Relaxed crystal structures

Ba2CoO4 (I4/mmm), relaxed in r2SCAN:
{"group": "I4/mmm", "cell": {"a": 4.048, "c": 12.811}, "sites": [["Ba", "4e", 0, 0, 0.3616], ["Co", "2a", 0, 0, 0], ["O", "4c", 0, 0.5, 0], ["O", "4e", 0, 0, 0.1427]]}
